Relaxed structures: I41md TaP(101) on Fd-3m PrMg2(111)

5 cells of TaP(101) on 3 of PrMg2(111), with [11-1] along [10-1]; the film is strained by +4.5% and −4.3% in the plane and +0.4% along its normal. The learned potential PET-MAD placed the film on the substrate, for up to three pairs of terminations. DFT then relaxed up to 6 Å on each side of the interface, with the rest of the substrate held and the rest of the film rigid, and the same atoms of each slab alone.

The interface (36 Mg, 40 P, 18 Pr and 40 Ta atoms), relaxed in r2SCAN+rVV10:
134
Lattice="6.1441 0 0 -3.072 15.9627 0 0 0 40.32" pbc="T T F"
Mg 1.529 0.885 7.223
Mg 4.587 0.884 7.221
Mg 3.059 3.533 7.226
Mg 1.515 6.205 7.221
Mg 4.601 6.206 7.223
Mg -0.013 8.854 7.226
Mg -1.557 11.526 7.221
Mg 1.529 11.527 7.223
Mg 3.059 14.175 7.226
Pr -0.014 3.541 9.034
Pr 3.058 8.862 9.034
Pr -0.014 14.183 9.034
Mg 3.067 1.768 9.688
Mg -0.005 7.089 9.688
Mg 3.067 12.41 9.688
Pr 6.138 0.003 10.235
Pr 3.066 5.324 10.235
Pr -0.006 10.645 10.235
Mg 3.072 0 12.178
Mg 1.536 2.661 12.178
Mg 4.608 2.661 12.178
Mg 0 5.321 12.178
Mg -1.536 7.981 12.178
Mg 1.536 7.981 12.178
Mg 3.072 10.642 12.178
Mg -1.536 13.302 12.178
Mg 1.536 13.302 12.178
Pr 0 0 14.059
Pr 3.072 5.321 14.059
Pr 0 10.642 14.059
Mg 0 3.547 14.686
Mg 3.072 8.868 14.686
Mg 0 14.189 14.686
Pr 3.066 1.734 15.296
Pr 0.027 7.167 15.3
Pr 3.069 12.399 15.408
Mg 1.602 4.471 17.142
Mg 3.118 7.079 17.125
Mg -1.463 9.797 17.143
Mg -1.605 15.087 17.126
Mg 0.031 1.717 17.153
Mg 4.716 4.512 17.177
Mg 1.524 15.049 17.236
Mg 1.554 9.741 17.289
Mg -0.003 12.423 17.288
Pr 3.272 2.049 19.044
Pr 0.15 6.754 19.571
Mg 3.211 5.352 19.738
Pr 2.98 12.324 19.711
Mg -0.016 10.785 19.907
Pr 3.56 8.689 19.988
Mg 2.688 15.925 19.957
Pr 0.3 3.179 20.097
Pr -0.412 14.511 20.13
P 3.455 0.632 21.606
P 2.811 3.64 21.57
P 2.144 6.92 21.635
P 1.673 10.085 21.628
P 1.077 13.052 21.684
P -1.504 10.798 22.172
P 0.373 1.218 22.259
P -0.857 7.681 22.256
P -2.13 13.975 22.329
P -0.236 4.531 22.392
Ta 3.798 5.624 22.934
Ta 4.46 2.44 22.977
Ta 1.942 15.158 22.952
Ta 3.213 8.79 23.071
Ta 2.654 11.939 23.079
Ta 1.422 3.172 23.651
Ta 0.81 6.408 23.684
Ta 0.205 9.582 23.651
Ta -0.417 12.738 23.654
Ta -1.025 15.932 23.656
P 4.208 0.701 24.789
P 3.582 3.903 24.792
P 2.983 7.054 24.828
P 1.739 13.483 24.826
P 2.339 10.27 24.853
P 1.245 1.473 25.538
P 0.638 4.668 25.55
P 0.014 7.871 25.556
P -0.604 11.052 25.55
P -1.21 14.247 25.555
Ta 5.274 2.622 26.095
Ta 4.668 5.811 26.109
Ta 4.045 9 26.113
Ta 3.434 12.203 26.117
Ta 2.818 15.396 26.095
Ta 2.91 0.202 26.912
Ta 2.296 3.395 26.912
Ta 1.681 6.587 26.912
Ta 1.067 9.78 26.912
Ta 0.452 12.973 26.912
P 5.123 0.905 27.974
P 4.508 4.097 27.974
P 3.894 7.29 27.974
P 3.279 10.483 27.974
P 2.665 13.675 27.974
P 2.209 1.696 28.788
P 1.595 4.888 28.788
P 0.98 8.081 28.788
P 0.366 11.274 28.788
P -0.248 14.466 28.788
Ta 0.083 2.85 29.24
Ta -0.532 6.042 29.24
Ta -1.146 9.235 29.24
Ta -1.76 12.427 29.24
Ta -2.375 15.62 29.24
Ta 3.852 0.434 30.15
Ta 3.238 3.627 30.15
Ta 2.623 6.819 30.15
Ta 2.009 10.012 30.15
Ta 1.394 13.204 30.15
P -0.044 1.157 31.047
P -0.658 4.35 31.047
P -1.273 7.542 31.047
P -1.887 10.735 31.047
P -2.501 13.927 31.047
P 3.113 1.921 32.144
P 2.499 5.114 32.144
P 1.884 8.306 32.144
P 1.27 11.499 32.144
P 0.656 14.691 32.144
Ta 0.89 3.042 32.408
Ta 0.276 6.234 32.408
Ta -0.339 9.427 32.408
Ta -0.953 12.619 32.408
Ta -1.568 15.812 32.408
Ta 5.062 0.703 33.114
Ta 4.447 3.895 33.114
Ta 3.833 7.088 33.114
Ta 3.219 10.28 33.114
Ta 2.604 13.473 33.114

The strained slab of I41md TaP(101) alone (40 P and 40 Ta atoms), relaxed in r2SCAN+rVV10:
80
Lattice="6.1441 0 0 -3.072 15.9627 0 0 0 25.6" pbc="T T F"
P 3.289 0.485 7.062
P 2.674 3.677 7.062
P 2.06 6.87 7.062
P 1.445 10.062 7.062
P 0.831 13.255 7.062
P 0.358 1.269 7.79
P -0.257 4.461 7.79
P -0.871 7.654 7.79
P -1.485 10.846 7.789
P -2.1 14.039 7.789
Ta 4.4 2.411 8.339
Ta 3.786 5.604 8.339
Ta 3.172 8.796 8.339
Ta 2.557 11.989 8.339
Ta 1.943 15.181 8.339
Ta 1.412 3.183 9.08
Ta 0.798 6.376 9.08
Ta 0.184 9.568 9.08
Ta -0.431 12.761 9.08
Ta -1.045 15.953 9.08
P 4.226 0.707 10.208
P 3.612 3.9 10.208
P 2.997 7.092 10.208
P 2.383 10.285 10.208
P 1.768 13.477 10.208
P 1.272 1.485 11.012
P 0.657 4.677 11.012
P 0.043 7.87 11.012
P -0.572 11.062 11.012
P -1.186 14.255 11.012
Ta 5.293 2.634 11.543
Ta 4.679 5.826 11.543
Ta 4.065 9.019 11.543
Ta 3.45 12.211 11.543
Ta 2.836 15.404 11.543
Ta 2.941 0.215 12.349
Ta 2.327 3.407 12.349
Ta 1.712 6.6 12.349
Ta 1.098 9.792 12.349
Ta 0.483 12.985 12.349
P 5.154 0.917 13.411
P 4.539 4.11 13.411
P 3.925 7.302 13.411
P 3.311 10.495 13.411
P 2.696 13.687 13.411
P 2.24 1.708 14.225
P 1.626 4.901 14.225
P 1.012 8.093 14.225
P 0.397 11.286 14.225
P -0.217 14.478 14.225
Ta 0.114 2.862 14.677
Ta -0.5 6.055 14.677
Ta -1.115 9.247 14.677
Ta -1.729 12.44 14.677
Ta -2.344 15.632 14.677
Ta 3.883 0.446 15.587
Ta 3.269 3.639 15.587
Ta 2.655 6.831 15.587
Ta 2.04 10.024 15.587
Ta 1.426 13.217 15.587
P -0.013 1.17 16.484
P -0.627 4.362 16.484
P -1.241 7.555 16.484
P -1.856 10.747 16.484
P -2.47 13.94 16.484
P 3.144 1.933 17.581
P 2.53 5.126 17.581
P 1.916 8.319 17.581
P 1.301 11.511 17.581
P 0.687 14.704 17.581
Ta 0.921 3.054 17.845
Ta 0.307 6.246 17.845
Ta -0.308 9.439 17.845
Ta -0.922 12.632 17.845
Ta -1.536 15.824 17.845
Ta 5.093 0.715 18.55
Ta 4.479 3.907 18.55
Ta 3.864 7.1 18.55
Ta 3.25 10.292 18.55
Ta 2.635 13.485 18.55

The interface (36 Mg, 40 P, 18 Pr and 40 Ta atoms), relaxed in r2SCAN+rVV10:
134
Lattice="6.1441 0 0 -3.072 15.9627 0 0 0 40.32" pbc="T T F"
Mg 1.529 0.885 6.85
Mg 4.587 0.884 6.848
Mg 1.515 6.205 6.848
Mg 4.601 6.206 6.85
Mg -1.557 11.526 6.848
Mg 1.529 11.527 6.85
Mg 3.059 3.533 6.853
Mg -0.013 8.854 6.853
Mg 3.059 14.175 6.853
Pr -0.014 3.541 8.66
Pr 3.058 8.862 8.66
Pr -0.014 14.183 8.66
Mg 3.067 1.768 9.315
Mg -0.005 7.089 9.315
Mg 3.067 12.41 9.315
Pr 6.138 0.003 9.861
Pr 3.066 5.324 9.861
Pr -0.006 10.645 9.861
Mg 3.072 0 11.805
Mg 1.536 2.661 11.805
Mg 4.608 2.661 11.805
Mg 0 5.321 11.805
Mg -1.536 7.981 11.805
Mg 1.536 7.981 11.805
Mg 3.072 10.642 11.805
Mg -1.536 13.302 11.805
Mg 1.536 13.302 11.805
Pr 0 0 13.686
Pr 3.072 5.321 13.686
Pr 0 10.642 13.686
Mg 0 3.547 14.313
Mg 3.072 8.868 14.313
Mg 0 14.189 14.313
Pr 3.11 1.783 14.942
Pr 0.041 7.101 15.007
Pr 3.077 12.409 14.993
Mg 0.012 1.686 16.634
Mg 4.591 4.479 16.731
Mg 1.612 4.43 16.814
Mg -1.448 9.764 16.806
Mg 0.016 12.413 16.848
Mg -1.601 15.088 16.841
Mg 1.452 15.1 16.812
Mg 3.151 7.079 16.91
Mg 1.599 9.753 16.898
Pr 3.034 12.437 18.911
Pr 0.322 7.014 19.023
Pr -0.096 3.278 19.332
Mg 2.788 15.904 19.33
Pr 2.774 1.588 19.431
Mg 0.18 10.885 19.451
Pr 3.558 8.825 19.846
Pr -0.362 14.281 19.832
Mg 3.257 5.097 19.93
P 2.931 14.192 21.314
P 0.408 1.473 21.45
P 0.978 4.779 21.426
P 2.261 10.949 21.379
P 1.527 7.797 21.531
Ta 4.416 0.26 22.078
Ta 4.999 3.481 22.143
Ta -0.637 6.636 22.117
Ta 0.128 9.755 22.136
Ta 0.862 12.951 22.136
Ta -2.236 12.273 22.748
Ta 2.042 2.778 22.778
Ta -1.602 15.524 22.769
Ta 2.631 5.956 22.861
Ta 3.215 9.086 22.923
P 4.191 1.966 23.871
P 4.794 5.167 23.923
P -0.74 8.345 23.922
P -0.099 11.533 23.873
P 0.548 14.741 23.859
P 1.253 1.224 24.643
P -2.423 13.986 24.622
P 1.849 4.404 24.687
P 2.454 7.597 24.749
P 3.087 10.821 24.683
Ta 5.282 0.057 25.205
Ta -0.268 3.249 25.21
Ta 0.344 6.437 25.233
Ta 0.96 9.644 25.22
Ta 1.593 12.835 25.209
Ta 2.923 2.479 26.006
Ta 3.527 5.669 26.027
Ta 4.147 8.878 26.029
Ta -1.373 12.074 26.002
Ta -0.758 15.254 25.991
P 5.122 1.772 27.085
P -0.408 4.964 27.085
P 0.206 8.157 27.085
P 0.821 11.349 27.085
P 1.435 14.542 27.085
P 2.152 0.988 27.892
P 2.766 4.181 27.892
P 3.381 7.373 27.892
P 3.995 10.566 27.892
P -1.535 13.759 27.892
Ta 0.659 3.024 28.396
Ta 1.273 6.217 28.396
Ta 1.888 9.409 28.396
Ta 2.502 12.602 28.396
Ta -3.028 15.794 28.396
Ta 3.823 2.253 29.218
Ta 4.438 5.446 29.218
Ta -1.092 8.639 29.218
Ta -0.478 11.831 29.218
Ta 0.137 15.024 29.218
P -0.094 1.522 30.222
P 0.52 4.715 30.222
P 1.135 7.907 30.222
P 1.749 11.1 30.222
P 2.364 14.293 30.222
P 3.069 0.768 31.145
P 3.684 3.96 31.145
P 4.298 7.153 31.145
P -1.231 10.345 31.145
P -0.617 13.538 31.145
Ta 1.527 2.789 31.606
Ta 2.142 5.981 31.606
Ta 2.756 9.174 31.606
Ta 3.37 12.367 31.606
Ta -2.159 15.559 31.606
Ta 4.871 2.021 32.251
Ta -0.659 5.214 32.251
Ta -0.044 8.406 32.251
Ta 0.57 11.598 32.251
Ta 1.185 14.791 32.251
P 0.588 1.191 33.502
P 1.202 4.384 33.502
P 1.817 7.576 33.502
P 2.431 10.769 33.502
P 3.046 13.961 33.502

The strained slab of I41md TaP(101) alone (40 P and 40 Ta atoms), relaxed in r2SCAN+rVV10:
80
Lattice="6.1441 0 0 -3.072 15.9627 0 0 0 25.6" pbc="T T F"
P 0.38 1.441 6.846
P 0.994 4.634 6.846
P 1.609 7.826 6.846
P 2.223 11.019 6.846
P 2.837 14.211 6.846
Ta 4.482 0.227 7.451
Ta 5.096 3.419 7.452
Ta -0.434 6.612 7.452
Ta 0.181 9.805 7.452
Ta 0.796 12.997 7.452
Ta 2.074 2.717 8.116
Ta 2.689 5.91 8.116
Ta 3.303 9.102 8.116
Ta -2.227 12.295 8.115
Ta -1.612 15.487 8.115
P 4.241 1.953 9.204
P 4.855 5.145 9.204
P -0.674 8.338 9.204
P -0.06 11.53 9.204
P 0.554 14.723 9.204
P 1.3 1.198 9.989
P 1.915 4.391 9.989
P 2.529 7.583 9.989
P 3.144 10.776 9.989
P -2.386 13.968 9.989
Ta 5.317 0.044 10.514
Ta -0.213 3.236 10.514
Ta 0.402 6.429 10.514
Ta 1.016 9.621 10.514
Ta 1.63 12.814 10.514
Ta 2.974 2.468 11.319
Ta 3.588 5.66 11.319
Ta 4.203 8.853 11.319
Ta -1.327 12.046 11.319
Ta -0.712 15.238 11.319
P 5.175 1.757 12.393
P -0.355 4.949 12.393
P 0.259 8.142 12.393
P 0.874 11.335 12.393
P 1.488 14.527 12.393
P 2.205 0.974 13.2
P 2.819 4.166 13.2
P 3.434 7.359 13.2
P 4.048 10.551 13.2
P -1.482 13.744 13.2
Ta 0.712 3.01 13.705
Ta 1.326 6.202 13.705
Ta 1.941 9.395 13.705
Ta 2.555 12.587 13.705
Ta -2.975 15.78 13.705
Ta 3.876 2.239 14.527
Ta 4.49 5.431 14.527
Ta -1.039 8.624 14.527
Ta -0.425 11.816 14.527
Ta 0.19 15.009 14.527
P -0.041 1.508 15.531
P 0.573 4.7 15.531
P 1.188 7.893 15.531
P 1.802 11.085 15.531
P 2.416 14.278 15.531
P 3.122 0.753 16.453
P 3.737 3.946 16.453
P 4.351 7.138 16.453
P -1.178 10.331 16.453
P -0.564 13.523 16.453
Ta 1.58 2.774 16.914
Ta 2.195 5.967 16.914
Ta 2.809 9.16 16.914
Ta 3.423 12.352 16.914
Ta -2.106 15.545 16.914
Ta 4.924 2.006 17.559
Ta -0.606 5.199 17.559
Ta 0.009 8.391 17.559
Ta 0.623 11.584 17.559
Ta 1.238 14.777 17.559
P 0.641 1.177 18.81
P 1.256 4.369 18.81
P 1.87 7.562 18.81
P 2.484 10.754 18.81
P 3.099 13.947 18.81

The interface (36 Mg, 40 P, 18 Pr and 40 Ta atoms), relaxed in r2SCAN+rVV10:
134
Lattice="6.1441 0 0 -3.072 15.9627 0 0 0 40.32" pbc="T T F"
Pr 3.063 1.764 6.824
Pr -0.009 7.085 6.824
Pr 3.063 12.406 6.824
Mg 3.065 5.316 7.159
Mg -0.007 10.637 7.159
Mg 3.065 15.957 7.159
Pr 0.002 3.548 7.927
Pr 3.074 8.869 7.927
Pr 0.002 14.19 7.927
Mg 1.535 0.886 9.775
Mg 4.605 0.883 9.78
Mg 3.073 3.546 9.775
Mg 1.533 6.204 9.78
Mg 4.607 6.207 9.775
Mg 0.001 8.867 9.775
Mg -1.539 11.525 9.78
Mg 1.535 11.528 9.775
Mg 3.073 14.187 9.775
Pr 0 3.547 11.673
Pr 3.072 8.868 11.673
Pr 0 14.189 11.673
Mg 3.072 1.774 12.3
Mg 0 7.095 12.3
Mg 3.072 12.415 12.3
Pr 0 0 12.927
Pr 3.072 5.321 12.927
Pr 0 10.642 12.927
Mg 3.072 0 14.808
Mg 1.536 2.661 14.808
Mg 4.608 2.661 14.808
Mg 0 5.321 14.808
Mg -1.536 7.981 14.808
Mg 1.536 7.981 14.808
Mg 3.072 10.642 14.808
Mg -1.536 13.302 14.808
Mg 1.536 13.302 14.808
Pr 3.077 5.323 16.56
Pr 2.996 15.955 16.629
Pr 0.009 10.676 16.761
Mg -0.113 3.529 17.246
Mg 3.151 8.889 17.26
Mg 0.029 14.135 17.44
Pr -0.09 7.02 17.742
Pr 2.994 1.975 18.043
Pr 3.196 12.368 18.745
Mg 1.354 4.591 19.448
Mg 3.043 6.829 19.514
Mg -1.582 15.54 19.483
Mg 1.468 9.278 19.561
Mg -0.195 1.966 19.74
Mg -1.386 9.421 19.914
Mg 1.449 15.179 19.976
Mg 4.678 4.576 20.125
Mg 0.194 12.238 20.127
P 2.024 1.66 21.258
P 3.82 11.298 21.483
P 2.548 4.931 21.587
P 3.067 8.206 21.605
P -1.713 14.299 21.562
Ta 0.957 6.899 22.043
Ta -0.019 0.409 22.249
Ta 0.49 3.612 22.169
Ta 1.628 10.222 22.229
Ta 2.27 13.263 22.198
Ta 3.621 2.935 22.783
Ta -0.064 15.694 22.817
Ta 4.204 6.214 22.865
Ta -1.352 9.395 22.939
Ta -0.694 12.498 22.967
P -0.384 2.194 23.925
P 0.237 5.414 23.885
P 0.835 8.592 23.901
P 1.468 11.831 24.015
P 2.062 14.972 23.97
P 2.812 1.457 24.674
P 3.427 4.643 24.683
P -0.875 14.244 24.742
P 4.015 7.843 24.751
P -1.518 11.035 24.798
Ta 1.3 3.493 25.247
Ta 1.902 6.682 25.249
Ta 0.691 0.302 25.268
Ta 2.505 9.875 25.271
Ta 3.15 13.082 25.299
Ta 4.479 2.723 26.044
Ta -1.048 5.912 26.042
Ta -0.434 9.1 26.064
Ta 0.17 12.311 26.091
Ta 0.795 15.508 26.067
P 0.532 2.014 27.137
P 1.146 5.206 27.137
P 1.761 8.399 27.137
P 2.375 11.591 27.137
P 2.99 14.784 27.137
P 3.706 1.23 27.944
P 4.321 4.423 27.944
P -1.209 7.616 27.944
P -0.595 10.808 27.944
P 0.02 14.001 27.944
Ta 1.599 0.074 28.448
Ta 2.213 3.266 28.448
Ta 2.828 6.459 28.448
Ta 3.442 9.651 28.448
Ta -2.088 12.844 28.448
Ta 5.378 2.496 29.27
Ta -0.152 5.688 29.27
Ta 0.462 8.881 29.27
Ta 1.077 12.073 29.27
Ta 1.691 15.266 29.27
P 1.46 1.764 30.274
P 2.075 4.957 30.274
P 2.689 8.149 30.274
P 3.304 11.342 30.274
P -2.226 14.535 30.274
P 4.624 1.01 31.197
P 5.238 4.203 31.197
P -0.291 7.395 31.197
P 0.323 10.588 31.197
P 0.937 13.78 31.197
Ta 3.082 3.031 31.658
Ta 3.696 6.224 31.658
Ta 4.31 9.416 31.658
Ta -1.219 12.609 31.658
Ta -0.605 15.801 31.658
Ta 0.281 2.263 32.303
Ta 0.896 5.456 32.303
Ta 1.51 8.648 32.303
Ta 2.125 11.841 32.303
Ta 2.739 15.033 32.303
P 2.143 1.433 33.554
P 2.757 4.626 33.554
P 3.371 7.818 33.554
P 3.986 11.011 33.554
P -1.544 14.204 33.554
